Relaxed structures from a DFT study of Ni on Si's site at the 90° Shockley partial in Si (Fd-3m)

They can include metastable forms and reference structures, such as a clean host or a free molecule. Learned potentials proposed many of the starting structures, and made any amorphous part.

The defect in the dipole's cell (NiSi575), relaxed in r2SCAN:
576
Lattice="18.8602 -18.9094 0.0129 21.0645 18.9094 -0.0214 0 0 15.3992" pbc="T T T"
Si 21.819 -15.348 0.011
Si 21.733 -12.99 0.01
Si 17.273 -12.216 0.007
Si 23.918 -12.159 0.012
Si 10.544 -9.877 0.009
Si 17.257 -9.848 0.009
Si 23.9 -9.817 0.013
Si 19.485 -9.056 0.011
Si 19.526 -6.695 0.016
Si 26.134 -6.696 0.016
Si 8.261 -5.885 0.005
Si 15.073 -5.901 0.007
Si 21.757 -5.899 0.017
Si 28.345 -5.943 0.04
Si 15.175 -3.533 0.009
Si 21.87 -3.542 0.022
Si 3.678 -2.758 0.008
Si 17.452 -2.758 0.014
Si 24.106 -2.745 0.022
Si 17.75 -0.408 0.024
Si 24.391 -0.398 0.012
Si 1.064 0.394 0.002
Si 19.993 0.396 0.012
Si 20.261 2.746 0.019
Si 26.969 2.721 0.026
Si 7.335 2.793 -0.001
Si 13.743 2.894 0.021
Si 22.508 3.544 0.023
Si 15.954 3.602 0.014
Si 29.344 5.823 0.025
Si 16.015 5.938 0.011
Si 22.616 5.902 0.014
Si 31.592 6.626 -0.009
Si 18.227 6.706 0.008
Si 24.859 6.681 0.018
Si 24.891 9.047 0.005
Si 11.641 9.071 -0.01
Si 18.249 9.052 0.002
Si 13.844 9.837 0.013
Si 20.457 9.846 -0.003
Si 27.129 9.825 0.01
Si 13.821 12.176 0.033
Si 20.423 12.202 -0.014
Si 27.105 12.202 -0.006
Si 22.631 12.994 -0.014
Si 28.407 -3.605 0.068
Si 30.612 -2.878 0.14
Si 3.335 -0.399 0.065
Si 7.626 0.429 0.067
Si 29.279 3.424 0.057
Si 13.354 0.611 0.27
Si 31.02 -0.613 0.647
Si 11.137 0.616 1.258
Si 33.262 -0.6 1.604
Si 11.725 -3.426 1.806
Si 37.637 0.387 1.832
Si 10.576 2.868 1.761
Si 16.295 -16.157 1.91
Si 18.501 -15.354 1.924
Si 18.409 -12.996 1.928
Si 25.019 -12.958 1.923
Si 13.885 -12.266 1.927
Si 20.619 -12.202 1.932
Si 13.89 -9.871 1.924
Si 20.594 -9.845 1.934
Si 27.186 -9.818 1.913
Si 16.131 -9.068 1.936
Si 29.405 -9.099 1.933
Si 9.43 -9.046 1.937
Si 22.803 -9.043 1.939
Si 29.406 -6.782 1.946
Si 16.171 -6.69 1.942
Si 22.837 -6.692 1.943
Si 9.437 -6.64 1.926
Si 18.42 -5.91 1.943
Si 25.052 -5.909 1.94
Si 11.69 -5.827 1.867
Si 4.835 -3.536 1.938
Si 33.739 -2.882 1.895
Si 20.783 -2.752 1.946
Si 14.065 -2.702 1.914
Si 23.288 0.402 1.932
Si 4.068 2.761 1.925
Si 16.968 2.753 1.945
Si 32.706 3.368 1.91
Si 19.195 3.542 1.947
Si 6.22 3.609 1.902
Si 12.71 3.73 1.925
Si 32.708 5.787 1.909
Si 19.298 5.897 1.936
Si 25.974 5.884 1.946
Si 12.732 6.039 1.933
Si 14.947 6.739 1.933
Si 21.522 6.695 1.938
Si 8.338 6.769 1.865
Si 28.264 9.029 1.937
Si 14.952 9.068 1.934
Si 21.556 9.055 1.927
Si 17.155 9.838 1.926
Si 23.781 9.846 1.928
Si 17.121 12.178 1.917
Si 23.757 12.211 1.916
Si 19.308 12.989 1.907
Si 25.982 13.005 1.92
Si 19.209 15.342 1.889
Si 21.393 16.145 1.894
Si 21.033 18.498 1.877
Si 31.599 -6.02 2.009
Si 25.145 -3.557 1.951
Si 18.529 -3.545 1.95
Si 27.358 -2.784 1.98
Si 7.058 -2.706 1.95
Si 14.537 -0.373 2.017
Si 21.033 -0.398 1.951
Si 27.557 -0.422 1.971
Si 4.469 0.414 1.985
Si 16.759 0.398 1.975
Si 30.355 2.63 2.027
Si 23.601 2.749 1.952
Si 25.883 3.516 1.965
Si 28.239 6.631 1.965
Si 31.584 -3.699 2.071
Si 6.785 -0.339 2.1
Si 29.756 0.329 2.344
Si 11.238 -0.341 3.468
Si 34.244 0.334 3.606
Si 36.552 -0.42 3.737
Si 9.463 3.684 3.696
Si 19.631 -16.149 3.849
Si 15.057 -13.016 3.846
Si 26.087 -9.07 3.846
Si 12.777 -9.035 3.842
Si 12.797 -6.634 3.823
Si 34.817 -3.606 3.843
Si 8.312 -3.388 3.85
Si 3.654 -2.765 3.849
Si 10.664 -2.65 3.754
Si 3.312 -0.406 3.846
Si 1.071 0.4 3.804
Si 33.974 2.697 3.802
Si 13.683 2.785 3.834
Si 36.198 3.526 3.814
Si 9.446 6.009 3.767
Si 31.603 6.629 3.846
Si 18.24 9.03 3.847
Si 20.445 9.837 3.849
Si 20.415 12.194 3.833
Si 27.149 12.249 3.844
Si 16.022 12.957 3.842
Si 22.62 12.987 3.835
Si 22.519 15.344 3.821
Si 18.108 16.146 3.811
Si 21.819 -15.345 3.859
Si 21.726 -12.994 3.858
Si 17.281 -12.218 3.853
Si 23.919 -12.195 3.857
Si 10.547 -9.875 3.857
Si 17.261 -9.852 3.857
Si 23.888 -9.852 3.86
Si 19.487 -9.062 3.86
Si 19.525 -6.701 3.864
Si 26.094 -6.743 3.863
Si 28.309 -6.041 3.864
Si 15.061 -5.872 3.866
Si 21.75 -5.905 3.868
Si 8.325 -5.806 3.86
Si 28.33 -3.735 3.88
Si 15.137 -3.495 3.876
Si 21.857 -3.55 3.872
Si 24.082 -2.758 3.875
Si 17.433 -2.745 3.879
Si 17.729 -0.395 3.944
Si 24.29 -0.403 3.879
Si 13.437 0.425 3.91
Si 19.998 0.395 3.912
Si 26.502 0.372 3.872
Si 20.269 2.747 3.876
Si 26.975 2.702 3.907
Si 7.288 2.894 3.854
Si 22.516 3.544 3.878
Si 15.902 3.552 3.865
Si 29.351 5.819 3.915
Si 15.991 5.905 3.86
Si 22.625 5.907 3.865
Si 18.209 6.681 3.858
Si 24.87 6.692 3.868
Si 11.64 6.771 3.857
Si 11.639 9.089 3.864
Si 24.908 9.065 3.854
Si 13.86 9.806 3.87
Si 27.152 9.854 3.859
Si 13.851 12.126 3.892
Si 30.466 -2.879 4.001
Si 29.311 3.423 3.978
Si 7.697 0.603 4.118
Si 29.893 -0.637 4.519
Si 9.902 0.608 5.123
Si 27.714 -0.614 5.596
Si 33.43 -0.432 5.643
Si 10.439 2.853 5.63
Si 11.716 -3.436 5.741
Si 33.711 -2.796 5.747
Si 37.692 0.396 5.658
Si 8.351 6.749 5.718
Si 19.223 15.343 5.736
Si 21.407 16.148 5.745
Si 21.095 18.51 5.713
Si 16.292 -16.157 5.764
Si 18.499 -15.358 5.777
Si 18.408 -12.999 5.782
Si 25.016 -12.944 5.797
Si 13.939 -12.209 5.774
Si 20.617 -12.208 5.786
Si 20.588 -9.852 5.789
Si 13.917 -9.833 5.766
Si 27.193 -9.827 5.766
Si 9.431 -9.052 5.786
Si 22.796 -9.058 5.786
Si 29.399 -9.065 5.798
Si 16.153 -9.049 5.781
Si 16.188 -6.681 5.782
Si 22.823 -6.712 5.794
Si 29.401 -6.744 5.808
Si 9.437 -6.649 5.782
Si 31.611 -6.018 5.821
Si 18.434 -5.905 5.79
Si 25.033 -5.941 5.79
Si 11.685 -5.834 5.763
Si 25.099 -3.606 5.802
Si 4.816 -3.548 5.769
Si 18.545 -3.546 5.795
Si 27.308 -2.898 5.791
Si 7.026 -2.707 5.765
Si 14.027 -2.697 5.825
Si 20.797 -2.75 5.803
Si 21.085 -0.401 5.829
Si 4.298 0.406 5.804
Si 23.328 0.401 5.838
Si 16.953 2.748 5.796
Si 4.066 2.772 5.774
Si 23.605 2.752 5.808
Si 19.188 3.534 5.796
Si 25.879 3.524 5.816
Si 32.854 3.505 5.766
Si 6.226 3.63 5.797
Si 12.654 3.585 5.761
Si 12.699 5.932 5.77
Si 19.295 5.892 5.785
Si 25.973 5.89 5.798
Si 32.783 5.878 5.764
Si 28.234 6.645 5.822
Si 14.914 6.691 5.787
Si 21.52 6.689 5.787
Si 14.94 9.029 5.794
Si 21.554 9.05 5.774
Si 28.262 9.038 5.792
Si 17.147 9.812 5.768
Si 23.778 9.839 5.776
Si 17.127 12.154 5.75
Si 23.749 12.203 5.762
Si 19.31 12.986 5.755
Si 25.971 12.996 5.763
Si 31.594 -3.701 5.854
Si 6.514 -0.373 5.874
Si 16.602 0.404 5.869
Si 30.632 2.678 5.873
Si 14.275 -0.335 5.958
Si 31.255 0.377 6.084
Si 9.807 -0.372 7.309
Si 34.532 0.377 7.531
Si 34.831 -3.64 7.636
Si 10.41 -2.681 7.596
Si 36.731 -0.413 7.617
Si 26.855 0.324 7.648
Si 9.458 3.68 7.59
Si 9.437 6.005 7.647
Si 19.628 -16.15 7.707
Si 21.818 -15.347 7.713
Si 15.07 -12.998 7.704
Si 21.733 -12.989 7.712
Si 17.291 -12.202 7.71
Si 23.919 -12.158 7.714
Si 10.551 -9.871 7.712
Si 17.266 -9.836 7.712
Si 23.901 -9.816 7.715
Si 12.787 -9.056 7.694
Si 19.493 -9.049 7.715
Si 26.108 -9.032 7.693
Si 12.82 -6.669 7.675
Si 19.532 -6.688 7.721
Si 26.136 -6.692 7.713
Si 8.261 -5.884 7.705
Si 15.078 -5.897 7.71
Si 21.762 -5.896 7.723
Si 28.349 -5.926 7.731
Si 28.403 -3.584 7.744
Si 8.185 -3.509 7.693
Si 15.18 -3.53 7.713
Si 21.875 -3.536 7.732
Si 3.678 -2.755 7.71
Si 17.458 -2.756 7.722
Si 24.114 -2.745 7.732
Si 17.765 -0.407 7.739
Si 24.513 -0.408 7.702
Si 1.064 0.396 7.711
Si 20.015 0.393 7.742
Si 20.266 2.744 7.725
Si 27.042 2.687 7.699
Si 34.014 2.703 7.69
Si 7.332 2.794 7.699
Si 13.74 2.893 7.722
Si 22.513 3.54 7.73
Si 36.221 3.546 7.686
Si 15.95 3.603 7.716
Si 29.374 5.796 7.735
Si 16.013 5.938 7.713
Si 22.618 5.9 7.716
Si 31.611 6.635 7.693
Si 18.225 6.706 7.707
Si 24.861 6.678 7.72
Si 11.641 6.751 7.69
Si 24.892 9.046 7.705
Si 11.641 9.077 7.701
Si 18.249 9.051 7.698
Si 13.853 9.821 7.718
Si 20.455 9.849 7.697
Si 27.127 9.83 7.709
Si 13.841 12.153 7.735
Si 20.423 12.204 7.684
Si 27.103 12.206 7.694
Si 16.033 12.935 7.665
Si 22.63 12.998 7.687
Si 22.535 15.357 7.677
Si 18.119 16.134 7.655
Si 30.625 -2.877 7.806
Si 3.335 -0.396 7.77
Si 7.619 0.43 7.765
Si 29.359 3.38 7.771
Si 13.349 0.61 7.97
Si 31.166 -0.625 8.214
Si 11.131 0.616 8.956
Si 33.344 -0.627 9.258
Si 11.723 -3.426 9.506
Si 10.573 2.868 9.461
Si 16.306 -16.154 9.629
Si 18.51 -15.348 9.635
Si 18.416 -12.991 9.635
Si 25.023 -12.95 9.625
Si 13.894 -12.262 9.629
Si 20.625 -12.196 9.637
Si 13.895 -9.867 9.626
Si 20.602 -9.839 9.638
Si 27.192 -9.802 9.617
Si 16.135 -9.064 9.639
Si 29.405 -9.068 9.64
Si 9.432 -9.045 9.637
Si 22.812 -9.033 9.642
Si 16.176 -6.686 9.645
Si 22.853 -6.683 9.647
Si 9.437 -6.639 9.626
Si 18.427 -5.905 9.647
Si 25.07 -5.894 9.643
Si 11.69 -5.826 9.568
Si 4.833 -3.534 9.64
Si 33.779 -2.906 9.57
Si 14.063 -2.703 9.614
Si 23.415 0.384 9.647
Si 37.678 0.394 9.59
Si 23.633 2.74 9.642
Si 4.069 2.765 9.628
Si 16.967 2.754 9.646
Si 32.733 3.371 9.617
Si 19.194 3.545 9.646
Si 25.918 3.488 9.637
Si 6.221 3.615 9.604
Si 12.707 3.73 9.626
Si 32.721 5.79 9.612
Si 19.296 5.9 9.635
Si 25.988 5.865 9.633
Si 12.731 6.038 9.634
Si 28.247 6.632 9.649
Si 14.947 6.738 9.638
Si 21.52 6.697 9.636
Si 8.341 6.781 9.568
Si 28.266 9.03 9.629
Si 14.953 9.065 9.642
Si 21.555 9.057 9.625
Si 17.156 9.837 9.62
Si 23.78 9.847 9.626
Si 17.124 12.176 9.604
Si 23.755 12.212 9.616
Si 19.311 12.985 9.609
Si 25.979 13.008 9.62
Si 19.214 15.336 9.588
Si 21.396 16.144 9.6
Si 21.06 18.501 9.611
Si 29.41 -6.739 9.651
Si 31.613 -6.016 9.696
Si 31.613 -3.691 9.741
Si 18.541 -3.54 9.657
Si 25.172 -3.545 9.657
Si 27.389 -2.767 9.676
Si 7.057 -2.705 9.651
Si 20.8 -2.747 9.658
Si 14.532 -0.373 9.717
Si 21.112 -0.4 9.662
Si 27.761 -0.438 9.699
Si 4.467 0.417 9.691
Si 16.752 0.4 9.675
Si 6.783 -0.338 9.802
Si 30.429 2.543 9.757
Si 30.036 0.134 10.071
Si 11.234 -0.342 11.165
Si 34.157 0.288 11.325
Si 9.464 3.687 11.396
Si 12.775 -9.038 11.543
Si 26.121 -9.012 11.549
Si 12.796 -6.636 11.524
Si 34.829 -3.645 11.528
Si 8.311 -3.389 11.549
Si 10.662 -2.65 11.454
Si 36.515 -0.44 11.451
Si 1.085 0.405 11.53
Si 33.949 2.661 11.52
Si 13.683 2.783 11.532
Si 36.179 3.507 11.525
Si 9.447 6.012 11.467
Si 31.601 6.626 11.541
Si 18.238 9.035 11.547
Si 24.91 9.06 11.545
Si 20.445 9.837 11.549
Si 20.414 12.192 11.536
Si 27.148 12.25 11.54
Si 16.027 12.932 11.536
Si 22.62 12.985 11.538
Si 22.517 15.341 11.526
Si 18.108 16.134 11.511
Si 19.641 -16.142 11.558
Si 21.829 -15.333 11.564
Si 15.046 -13.032 11.552
Si 21.74 -12.978 11.561
Si 17.274 -12.224 11.557
Si 23.935 -12.169 11.56
Si 10.548 -9.877 11.557
Si 17.261 -9.856 11.559
Si 23.917 -9.816 11.562
Si 19.49 -9.059 11.562
Si 19.536 -6.697 11.566
Si 26.159 -6.664 11.566
Si 15.058 -5.873 11.566
Si 21.766 -5.893 11.571
Si 28.379 -5.898 11.574
Si 8.324 -5.805 11.559
Si 15.135 -3.495 11.575
Si 21.89 -3.537 11.579
Si 28.48 -3.537 11.588
Si 3.652 -2.765 11.554
Si 17.431 -2.744 11.577
Si 24.129 -2.739 11.586
Si 30.64 -2.624 11.617
Si 3.321 -0.405 11.56
Si 17.734 -0.395 11.633
Si 24.457 -0.396 11.613
Si 13.432 0.425 11.607
Si 20.009 0.395 11.591
Si 26.747 0.362 11.648
Si 20.275 2.747 11.567
Si 26.998 2.713 11.598
Si 7.29 2.895 11.554
Si 29.305 3.43 11.638
Si 22.525 3.541 11.561
Si 15.9 3.553 11.564
Si 29.353 5.824 11.591
Si 15.991 5.905 11.562
Si 22.628 5.904 11.556
Si 18.207 6.685 11.557
Si 24.874 6.685 11.552
Si 11.639 6.776 11.555
Si 11.637 9.097 11.562
Si 13.855 9.818 11.574
Si 27.151 9.856 11.55
Si 13.84 12.142 11.597
Si 7.699 0.605 11.818
Ni 31.283 -0.447 11.932
Si 9.904 0.608 12.823
Si 33.181 -0.592 13.281
Si 10.441 2.853 13.328
Si 11.714 -3.437 13.439
Si 37.65 0.382 13.365
Si 8.354 6.756 13.416
Si 19.212 15.338 13.444
Si 21.398 16.145 13.449
Si 21.071 18.505 13.42
Si 16.283 -16.166 13.467
Si 18.494 -15.36 13.479
Si 18.408 -12.999 13.483
Si 25.021 -12.938 13.496
Si 13.897 -12.253 13.473
Si 20.62 -12.2 13.485
Si 13.896 -9.863 13.465
Si 20.6 -9.84 13.487
Si 27.196 -9.818 13.464
Si 9.428 -9.053 13.483
Si 16.136 -9.067 13.479
Si 29.398 -9.053 13.492
Si 22.812 -9.034 13.485
Si 16.179 -6.694 13.48
Si 22.857 -6.68 13.493
Si 29.399 -6.726 13.505
Si 9.435 -6.65 13.481
Si 31.589 -5.971 13.515
Si 18.427 -5.912 13.487
Si 25.077 -5.884 13.493
Si 11.683 -5.835 13.461
Si 4.818 -3.552 13.47
Si 18.542 -3.551 13.489
Si 31.582 -3.631 13.534
Si 25.195 -3.534 13.507
Si 33.75 -2.866 13.451
Si 20.796 -2.751 13.494
Si 27.43 -2.766 13.527
Si 7.027 -2.708 13.465
Si 14.023 -2.697 13.522
Si 21.083 -0.401 13.503
Si 4.311 0.409 13.51
Si 23.326 0.404 13.496
Si 16.955 2.748 13.491
Si 4.074 2.775 13.475
Si 23.6 2.755 13.498
Si 32.752 3.407 13.462
Si 19.19 3.536 13.487
Si 25.869 3.533 13.501
Si 6.231 3.634 13.497
Si 12.655 3.585 13.458
Si 32.728 5.811 13.462
Si 12.7 5.931 13.465
Si 19.295 5.895 13.482
Si 25.967 5.896 13.489
Si 14.913 6.695 13.487
Si 21.522 6.688 13.481
Si 28.227 6.653 13.502
Si 14.935 9.036 13.495
Si 21.555 9.048 13.472
Si 28.258 9.041 13.481
Si 17.145 9.812 13.472
Si 23.78 9.834 13.471
Si 17.122 12.152 13.459
Si 23.751 12.199 13.46
Si 19.306 12.982 13.459
Si 25.973 12.992 13.463
Si 27.914 -0.453 13.57
Si 6.522 -0.373 13.577
Si 16.597 0.405 13.556
Si 30.471 2.597 13.55
Si 14.271 -0.336 13.652
Si 30.348 0.185 13.85
Si 9.813 -0.372 15.01
Si 34.323 0.324 15.154
Si 10.411 -2.681 15.295
Si 36.596 -0.426 15.277
Si 9.461 3.679 15.288
Si 9.439 6.003 15.343
Si 19.63 -16.152 15.402
Si 15.047 -13.02 15.399
Si 12.78 -9.063 15.392
Si 26.106 -9.035 15.392
Si 12.816 -6.674 15.372
Si 34.818 -3.657 15.375
Si 8.187 -3.51 15.393
Si 26.663 0.375 15.387
Si 33.957 2.671 15.372
Si 36.18 3.521 15.375
Si 11.643 6.746 15.383
Si 16.024 12.924 15.38
Si 22.534 15.353 15.375
Si 18.098 16.134 15.36
